Relaxed crystal structures

Ca2RuO5 (I4/mmm), relaxed in r2SCAN:
{"group": "I4/mmm", "cell": {"a": 5.676, "c": 13.1}, "sites": [["Ca", "4c", 0, 0.5, 0], ["Ca", "4d", 0, 0.5, 0.25], ["Ru", "4e", 0, 0, 0.1561], ["O", "4e", 0, 0, 0.2841], ["O", "16m", 0.2234, 0.2234, 0.114]]}

Ca2RuO5 (Pna21), relaxed in r2SCAN:
{"group": "Pna2_1", "cell": {"a": 7.083, "b": 10.666, "c": 5.235}, "sites": [["Ca", "4a", 0.1689, 0.4144, 0.23], ["Ca", "4a", 0.5002, 0.7277, 0.2454], ["Ru", "4a", 0.1819, 0.0614, 0.2347], ["O", "4a", 0.0425, 0.0101, 0.8562], ["O", "4a", 0.302, 0.1116, 0.5147], ["O", "4a", 0.3627, 0.0924, -0.003], ["O", "4a", 0.0508, 0.2147, 0.2069], ["O", "4a", 0.2793, 0.8845, 0.2451]]}

Ca2RuO5 (P21/c), relaxed in r2SCAN:
{"group": "P2_1/c", "cell": {"a": 7.421, "b": 5.2, "c": 11.02, "beta": 109.88}, "sites": [["Ca", "4e", 0.3437, 0.3991, 0.1868], ["Ca", "4e", 0.8353, 0.4789, 0.1258], ["Ru", "2a", 0, 0, 0], ["Ru", "2b", 0.5, 0, 0], ["O", "4e", 0.2476, 0.1389, -0.0027], ["O", "4e", 0.0642, 0.1502, 0.1698], ["O", "4e", 0.1055, 0.6879, 0.0692], ["O", "4e", 0.6123, 0.1943, 0.1511], ["O", "4e", 0.5003, 0.7151, 0.1047]]}

Ca2RuO5 (P-1), relaxed in r2SCAN:
{"group": "P-1", "cell": {"a": 6.088, "b": 6.59, "c": 6.97, "alpha": 109.92, "beta": 82.46, "gamma": 76.85}, "sites": [["Ca", "2i", 0.1322, 0.2676, 0.7682], ["Ca", "2i", 0.6694, 0.6176, 0.6584], ["Ru", "2i", 0.8899, 0.2128, 0.206], ["O", "2i", 0.8828, 0.1044, 0.9159], ["O", "2i", 0.6599, 0.4982, 0.3025], ["O", "2i", 1.0059, 0.2645, 0.4465], ["O", "2i", 0.1092, 0.3625, 0.1152], ["O", "2i", 0.6616, 0.0975, 0.2889]]}

Ca2RuO5 (C2/c), relaxed in r2SCAN:
{"group": "C2/c", "cell": {"a": 10.872, "b": 5.318, "c": 7.497, "beta": 109.63}, "sites": [["Ca", "8f", 0.171, 0.4595, 0.3326], ["Ru", "4a", 0, 0, 0], ["O", "4e", 0, 0.1341, 0.25], ["O", "8f", 0.1298, 0.2347, 0.0237], ["O", "8f", 0.1339, 0.2446, 0.6023]]}

Ca2RuO5 (P212121), relaxed in r2SCAN:
{"group": "P2_12_12_1", "cell": {"a": 7.425, "b": 5.19, "c": 10.352}, "sites": [["Ca", "4a", 0.3844, 0.6396, 0.1859], ["Ca", "4a", 0.8915, 0.7241, 0.1238], ["Ru", "4a", 0.1398, 0.2421, 0.0019], ["O", "4a", 0.3876, 0.3869, 0.9951], ["O", "4a", 0.1109, 0.4053, 0.1653], ["O", "4a", 0.2021, 0.9306, 0.0723], ["O", "4a", 0.6653, 0.4324, 0.1616], ["O", "4a", 0.5791, 0.9636, 0.0949]]}

Ca2RuO5 (P212121), relaxed in r2SCAN:
{"group": "P2_12_12_1", "cell": {"a": 7.156, "b": 5.258, "c": 10.54}, "sites": [["Ca", "4a", 0.1653, 0.2631, 0.669], ["Ca", "4a", 0.5011, 0.2543, 0.9769], ["Ru", "4a", 0.179, 0.2427, 0.3145], ["O", "4a", -0.0471, 0.3716, 0.2489], ["O", "4a", 0.285, 0.5296, 0.3675], ["O", "4a", 0.367, 1.0149, 0.3456], ["O", "4a", 0.0586, 0.1843, 0.4705], ["O", "4a", 0.2773, 0.2734, 0.1382]]}

Ca2RuO5 (P21/c), relaxed in r2SCAN:
{"group": "P2_1/c", "cell": {"a": 6.901, "b": 5.457, "c": 11.618, "beta": 117.89}, "sites": [["Ca", "4e", 0.2637, 0.4896, 0.1703], ["Ca", "4e", 0.2289, 0.5065, 0.4604], ["Ru", "4e", 0.233, -0.0071, 0.3129], ["O", "4e", 0.9557, 0.1985, 0.2609], ["O", "4e", 0.4167, 0.2737, 0.3702], ["O", "4e", 0.4587, 0.7817, 0.3552], ["O", "4e", 0.1868, 0.9518, 0.4556], ["O", "4e", 0.166, 0.0575, 0.1381]]}

Ca2RuO5 (P-1), relaxed in r2SCAN:
{"group": "P-1", "cell": {"a": 7.089, "b": 5.37, "c": 6.413, "alpha": 64.29, "beta": 109.34, "gamma": 83.83}, "sites": [["Ca", "2i", 0.3104, 0.3903, 0.8527], ["Ca", "2i", 0.2469, 0.1051, 0.4396], ["Ru", "2i", 0.2282, 0.7784, 0.1206], ["O", "2i", 0.0895, 0.1805, 1.0306], ["O", "2i", 0.461, 0.8897, 0.2157], ["O", "2i", 0.4125, 0.405, 0.225], ["O", "2i", 0.1865, 0.5933, 0.4083], ["O", "2i", 0.1733, 0.863, 0.7862]]}

Ca2RuO5 (C2), relaxed in r2SCAN:
{"group": "C2", "cell": {"a": 11.793, "b": 5.447, "c": 6.747, "beta": 117.59}, "sites": [["Ca", "4c", 0.1694, 0.532, 0.2608], ["Ca", "4c", 0.4697, 0.49, 0.2432], ["Ru", "4c", 0.3132, 0.9993, 0.2333], ["O", "4c", 0.2217, 0.1894, 0.9369], ["O", "4c", 0.3538, 0.2845, 0.4168], ["O", "4c", 0.3737, 0.7977, 0.4748], ["O", "4c", 0.4465, 1.0512, 0.1654], ["O", "4c", 0.1412, -0.0094, 0.1752]]}

Ca2RuO5 (P-1), relaxed in r2SCAN:
{"group": "P-1", "cell": {"a": 7.476, "b": 5.273, "c": 6.04, "alpha": 65.45, "beta": 105.18, "gamma": 90.95}, "sites": [["Ca", "2i", 0.3395, 0.2631, 0.3612], ["Ca", "2i", 0.8561, 0.3484, 0.2621], ["Ru", "1a", 0, 0, 0], ["Ru", "1d", 0.5, 0, 0], ["O", "2i", 0.2422, 0.1611, -0.0429], ["O", "2i", 0.0727, -0.0029, 0.3247], ["O", "2i", 0.107, 0.6251, 0.1396], ["O", "2i", 0.5905, 0.1355, 0.2538], ["O", "2i", 0.4888, 0.6659, 0.2536]]}

Ca2RuO5 (P21/c), relaxed in HSE06:
{"group": "P2_1/c", "cell": {"a": 7.414, "b": 5.209, "c": 10.996, "beta": 109.63}, "sites": [["Ca", "4e", 0.3433, 0.4035, 0.1859], ["Ca", "4e", 0.8372, 0.4811, 0.1278], ["Ru", "2a", 0, 0, 0], ["Ru", "2b", 0.5, 0, 0], ["O", "4e", 0.2473, 0.1386, -0.003], ["O", "4e", 0.0632, 0.1517, 0.1679], ["O", "4e", 0.1044, 0.6945, 0.0698], ["O", "4e", 0.6104, 0.1955, 0.1481], ["O", "4e", 0.5016, 0.7227, 0.1056]]}

Ca2RuO5 (P212121), relaxed in HSE06:
{"group": "P2_12_12_1", "cell": {"a": 7.323, "b": 5.371, "c": 10.145}, "sites": [["Ca", "4a", 0.1699, 0.2382, 0.6773], ["Ca", "4a", 0.5122, 0.2959, 0.9848], ["Ru", "4a", 0.1801, 0.2616, 0.3147], ["O", "4a", -0.0534, 0.4531, 0.2916], ["O", "4a", 0.2785, 0.5381, 0.3804], ["O", "4a", 0.3933, 0.0567, 0.3371], ["O", "4a", 0.0862, 0.1128, 0.4571], ["O", "4a", 0.2571, 0.3159, 0.1433]]}

Ca2RuO5 (P21/c), relaxed in r2SCAN:
{"group": "P2_1/c", "cell": {"a": 9.291, "b": 5.846, "c": 8.628, "beta": 101.62}, "sites": [["Ca", "4e", 0.0017, 0.1356, 0.3223], ["Ca", "4e", 0.398, 0.6457, 0.3193], ["Ru", "4e", 0.2406, 0.0961, 0.0897], ["O", "4e", 0.0676, 0.2146, 0.5875], ["O", "4e", 0.1828, 0.0536, 0.8812], ["O", "4e", 0.1855, 0.5851, 0.7408], ["O", "4e", 0.3644, 0.1724, 0.6412], ["O", "4e", 0.4023, 0.6121, 0.5947]]}

Ca2MoO5 (P21/c), no spin, relaxed in r2SCAN:
{"group": "P2_1/c", "cell": {"a": 7.447, "b": 5.252, "c": 11.052, "beta": 109.52}, "sites": [["Ca", "4e", 0.3454, 0.4104, 0.1865], ["Ca", "4e", 0.8395, 0.4869, 0.1273], ["Mo", "2a", 0, 0, 0], ["Mo", "2b", 0.5, 0, 0], ["O", "4e", 0.2483, 0.1309, -0.0011], ["O", "4e", 0.0585, 0.1532, 0.1678], ["O", "4e", 0.1086, 0.6929, 0.0714], ["O", "4e", 0.6149, 0.1994, 0.1474], ["O", "4e", 0.501, 0.7258, 0.1097]]}

Ca2MoO5 (P21/c), no spin, relaxed in r2SCAN:
{"group": "P2_1/c", "cell": {"a": 9.183, "b": 5.805, "c": 8.806, "beta": 102.14}, "sites": [["Ca", "4e", 0.0006, 0.1272, 0.3188], ["Ca", "4e", 0.3945, 0.6482, 0.3161], ["Mo", "4e", 0.2406, 0.0998, 0.0847], ["O", "4e", 0.0639, 0.2246, 0.5811], ["O", "4e", 0.1854, 0.0659, 0.8753], ["O", "4e", 0.1839, 0.5881, 0.736], ["O", "4e", 0.3674, 0.1667, 0.6403], ["O", "4e", 0.3975, 0.6119, 0.5895]]}

Ca2RuO5 (P21/c), relaxed in r2SCAN+rVV10:
{"group": "P2_1/c", "cell": {"a": 7.398, "b": 5.179, "c": 10.987, "beta": 110.07}, "sites": [["Ca", "4e", 0.344, 0.3966, 0.1871], ["Ca", "4e", 0.8343, 0.4782, 0.1251], ["Ru", "2a", 0, 0, 0], ["Ru", "2b", 0.5, 0, 0], ["O", "4e", 0.2477, 0.1386, -0.0028], ["O", "4e", 0.0645, 0.1501, 0.1704], ["O", "4e", 0.1058, 0.6867, 0.0696], ["O", "4e", 0.6131, 0.1932, 0.1523], ["O", "4e", 0.4996, 0.7122, 0.1038]]}

Ca2RuO5 (P21/c), relaxed in r2SCAN+rVV10:
{"group": "P2_1/c", "cell": {"a": 9.249, "b": 5.811, "c": 8.592, "beta": 101.59}, "sites": [["Ca", "4e", 0.0006, 0.1363, 0.322], ["Ca", "4e", 0.398, 0.6487, 0.32], ["Ru", "4e", 0.2408, 0.0974, 0.0894], ["O", "4e", 0.066, 0.2153, 0.5869], ["O", "4e", 0.183, 0.0532, 0.8802], ["O", "4e", 0.1866, 0.5836, 0.7425], ["O", "4e", 0.3638, 0.1679, 0.6389], ["O", "4e", 0.4034, 0.6118, 0.5952]]}
